Relaxed structures: P63/mmc Zn(0001) on I-42d AgInTe2(110)

20 cells of Zn(0001) on 2 of AgInTe2(110), with [10-10] along [1-10]; the film is strained by +0.9% and −3.4% in the plane and +3.0% along its normal. The learned potential PET-MAD placed the film on the substrate, for up to three pairs of terminations. DFT then relaxed up to 6 Å on each side of the interface, with the rest of the substrate held and the rest of the film rigid, and the same atoms of each slab alone.

The interface (Ag20In20Te40Zn100), relaxed in r2SCAN+rVV10:
180
Lattice="5.3875 7.4418 0 -10.2796 7.4418 0 0 0 48" pbc="T T F"
Te -1.247 6.55 7.314
Te -3.693 13.991 7.314
Te -6.416 10.289 7.815
Te 1.418 10.289 7.815
In -1.621 4.16 8.513
In -4.067 11.602 8.513
Ag -6.917 7.601 8.565
Ag 0.917 7.601 8.565
Ag -2.165 7.15 9.835
Ag -4.611 14.591 9.835
Te 0.016 2.611 10.144
In 2.587 3.719 10.137
Te -4.969 6.512 10.147
Te 2.864 6.512 10.147
Te -2.43 10.053 10.144
In 0.141 11.161 10.137
Te -3.843 2.807 12.408
Ag -1.223 3.721 12.389
Te -1.173 6.496 12.369
In -6.363 7.442 12.389
In 1.471 7.442 12.389
Te -6.289 10.248 12.408
Ag -3.669 11.163 12.389
Te -3.619 13.938 12.369
In 0 0 14.686
Te 0.073 2.807 14.666
Ag -5.14 3.721 14.686
Ag 2.694 3.721 14.686
Te -5.089 6.496 14.705
Te 2.744 6.496 14.705
In -2.446 7.442 14.686
Te -2.373 10.248 14.666
In -1.223 3.721 16.983
Te -8.983 6.527 17.002
Te -1.15 6.528 17.002
Ag -6.363 7.442 16.983
Ag 1.471 7.442 16.983
Te -6.312 10.217 16.963
Te 1.521 10.217 16.963
In -3.669 11.163 16.983
Ag 0 0 19.279
Te 0.05 2.775 19.299
In -5.14 3.721 19.279
In 2.694 3.721 19.279
Te -5.066 6.527 19.26
Te 2.767 6.527 19.26
Ag -2.446 7.442 19.279
Te -2.396 10.217 19.299
Te -3.843 2.807 21.596
Ag -1.223 3.721 21.576
Te -1.173 6.496 21.556
In -6.363 7.442 21.576
In 1.471 7.442 21.576
Te -6.289 10.248 21.596
Ag -3.669 11.163 21.576
Te -3.619 13.938 21.556
In 0 0 23.873
Te 0.073 2.807 23.853
Ag -5.14 3.721 23.873
Ag 2.694 3.721 23.873
Te -5.089 6.496 23.892
Te 2.744 6.496 23.892
In -2.446 7.442 23.873
Te -2.373 10.248 23.853
Ag 1.233 7.492 25.91
In -1.232 3.708 26.139
Te -6.343 10.121 26.102
Te 1.552 10.188 26.062
In -3.778 11.169 26.082
Ag -6.491 7.334 26.165
Te -1.278 6.503 26.273
Te -3.769 13.98 26.362
Te -2.397 9.973 28.192
Te 0.353 2.817 28.277
Te -5.08 6.253 28.333
Te 2.393 6.656 28.295
In 0.388 10.816 28.564
In -7.128 11.29 28.577
Ag 5.168 7.502 28.825
Ag -2.305 7.09 28.884
Zn 0.437 6.659 30.308
Zn 0.135 4.066 30.732
Zn -6.354 5.955 30.718
Zn -3.589 9.702 30.699
Zn 2.913 7.831 30.764
Zn 0.815 9.329 30.805
Zn -8.367 7.435 30.948
Zn -5.679 11.16 30.927
Zn -1.869 5.524 31.099
Zn -3.918 7.082 31.082
Zn -3.31 12.28 31.136
Zn -0.15 1.478 31.214
Zn -1.488 8.195 31.247
Zn -5.969 8.593 31.209
Zn -2.213 2.945 31.259
Zn -8.069 10.04 31.292
Zn -1.265 10.812 31.346
Zn -5.395 13.716 31.262
Zn -4.289 4.493 31.38
Zn 2.402 5.257 31.399
Zn 1.315 7.798 32.968
Zn -5.447 7.086 33.332
Zn 0.714 2.684 33.579
Zn -3.721 2.979 33.58
Zn -1.318 4.173 33.58
Zn 3.383 6.435 33.605
Zn -1.007 6.758 33.638
Zn -9.866 7.511 33.626
Zn -3.08 8.256 33.636
Zn -0.67 9.331 33.606
Zn -2.772 10.834 33.573
Zn -7.171 11.223 33.596
Zn -4.82 12.333 33.569
Zn -1.682 1.537 33.689
Zn -5.769 4.522 33.7
Zn -3.38 5.66 33.686
Zn -7.816 6.011 33.674
Zn -7.484 8.601 33.684
Zn -5.116 9.732 33.676
Zn 1.025 5.287 33.756
Zn -0.182 1.413 36.047
Zn -2.238 2.901 36.047
Zn 0.137 4.018 36.047
Zn -4.294 4.39 36.047
Zn 2.512 5.134 36.047
Zn -1.919 5.506 36.047
Zn -6.35 5.878 36.047
Zn 0.456 6.622 36.047
Zn -3.975 6.995 36.047
Zn -8.405 7.367 36.047
Zn 2.831 7.739 36.047
Zn -1.6 8.111 36.047
Zn -6.031 8.483 36.047
Zn 0.775 9.227 36.047
Zn -3.656 9.599 36.047
Zn -8.087 9.971 36.047
Zn -1.281 10.715 36.047
Zn -5.712 11.088 36.047
Zn -3.337 12.204 36.047
Zn -5.393 13.692 36.047
Zn -1.652 1.545 38.401
Zn 0.723 2.662 38.401
Zn -3.708 3.034 38.401
Zn -1.333 4.15 38.401
Zn -5.764 4.522 38.401
Zn 1.042 5.266 38.401
Zn -3.389 5.638 38.401
Zn -7.82 6.01 38.401
Zn 3.417 6.383 38.401
Zn -1.014 6.755 38.401
Zn -5.445 7.127 38.401
Zn -9.876 7.499 38.401
Zn 1.361 7.871 38.401
Zn -3.07 8.243 38.401
Zn -7.501 8.615 38.401
Zn -0.695 9.359 38.401
Zn -5.126 9.731 38.401
Zn -2.751 10.848 38.401
Zn -7.182 11.22 38.401
Zn -4.807 12.336 38.401
Zn -0.17 1.431 40.832
Zn -2.226 2.919 40.832
Zn 0.149 4.035 40.832
Zn -4.282 4.407 40.832
Zn 2.524 5.152 40.832
Zn -1.907 5.524 40.832
Zn -6.338 5.896 40.832
Zn 0.468 6.64 40.832
Zn -3.963 7.012 40.832
Zn -8.394 7.384 40.832
Zn 2.843 7.756 40.832
Zn -1.588 8.128 40.832
Zn -6.019 8.5 40.832
Zn 0.787 9.245 40.832
Zn -3.644 9.617 40.832
Zn -8.075 9.989 40.832
Zn -1.269 10.733 40.832
Zn -5.7 11.105 40.832
Zn -3.325 12.221 40.832
Zn -5.381 13.71 40.832

The strained slab of P63/mmc Zn(0001) alone (Zn100), relaxed in r2SCAN+rVV10:
100
Lattice="5.3875 7.4418 0 -10.2796 7.4418 0 0 0 23.04" pbc="T T F"
Zn -0.173 1.43 6.748
Zn -2.23 2.919 6.747
Zn 0.144 4.034 6.746
Zn -4.286 4.407 6.741
Zn 2.52 5.152 6.745
Zn -1.912 5.522 6.746
Zn 0.465 6.639 6.746
Zn -3.966 7.012 6.748
Zn -8.397 7.384 6.746
Zn 2.839 7.756 6.747
Zn -6.022 8.501 6.746
Zn 0.784 9.245 6.747
Zn -8.077 9.989 6.743
Zn -1.273 10.732 6.743
Zn -5.704 11.107 6.746
Zn -3.329 12.221 6.746
Zn -5.384 13.71 6.748
Zn -6.342 5.896 6.75
Zn -1.59 8.126 6.772
Zn -3.646 9.616 6.753
Zn -1.652 1.548 9.168
Zn 0.722 2.665 9.171
Zn -3.708 3.038 9.169
Zn -1.335 4.153 9.173
Zn -5.765 4.526 9.169
Zn 1.038 5.269 9.167
Zn -3.392 5.642 9.173
Zn -7.822 6.014 9.172
Zn 3.414 6.384 9.17
Zn -1.016 6.76 9.162
Zn -5.448 7.13 9.172
Zn -9.879 7.503 9.169
Zn 1.359 7.874 9.174
Zn -3.074 8.246 9.174
Zn -7.502 8.618 9.167
Zn -0.695 9.365 9.171
Zn -5.127 9.735 9.169
Zn -2.752 10.852 9.175
Zn -7.184 11.222 9.172
Zn -4.81 12.338 9.17
Zn -0.188 1.411 11.513
Zn -2.244 2.9 11.513
Zn 0.131 4.016 11.513
Zn -4.3 4.388 11.513
Zn 2.506 5.132 11.513
Zn -1.925 5.504 11.513
Zn -6.355 5.876 11.513
Zn 0.45 6.62 11.513
Zn -3.981 6.993 11.513
Zn -8.411 7.365 11.513
Zn 2.825 7.737 11.513
Zn -1.606 8.109 11.513
Zn -6.037 8.481 11.513
Zn 0.769 9.225 11.513
Zn -3.662 9.597 11.513
Zn -8.092 9.969 11.513
Zn -1.287 10.714 11.513
Zn -5.718 11.086 11.513
Zn -3.343 12.202 11.513
Zn -5.399 13.69 11.513
Zn -1.658 1.544 13.867
Zn 0.717 2.66 13.867
Zn -3.714 3.032 13.867
Zn -1.339 4.148 13.867
Zn -5.77 4.52 13.867
Zn 1.036 5.264 13.867
Zn -3.395 5.636 13.867
Zn -7.825 6.009 13.867
Zn 3.411 6.381 13.867
Zn -1.02 6.753 13.867
Zn -5.451 7.125 13.867
Zn -9.881 7.497 13.867
Zn 1.355 7.869 13.867
Zn -3.076 8.241 13.867
Zn -7.507 8.613 13.867
Zn -0.701 9.357 13.867
Zn -5.132 9.729 13.867
Zn -2.757 10.846 13.867
Zn -7.188 11.218 13.867
Zn -4.813 12.334 13.867
Zn -0.176 1.429 16.299
Zn -2.232 2.917 16.299
Zn 0.143 4.033 16.299
Zn -4.288 4.405 16.299
Zn 2.518 5.15 16.299
Zn -1.913 5.522 16.299
Zn -6.344 5.894 16.299
Zn 0.462 6.638 16.299
Zn -3.969 7.01 16.299
Zn -8.4 7.382 16.299
Zn 2.837 7.754 16.299
Zn -1.594 8.126 16.299
Zn -6.025 8.498 16.299
Zn 0.781 9.243 16.299
Zn -3.65 9.615 16.299
Zn -8.081 9.987 16.299
Zn -1.275 10.731 16.299
Zn -5.706 11.103 16.299
Zn -3.331 12.219 16.299
Zn -5.387 13.708 16.299
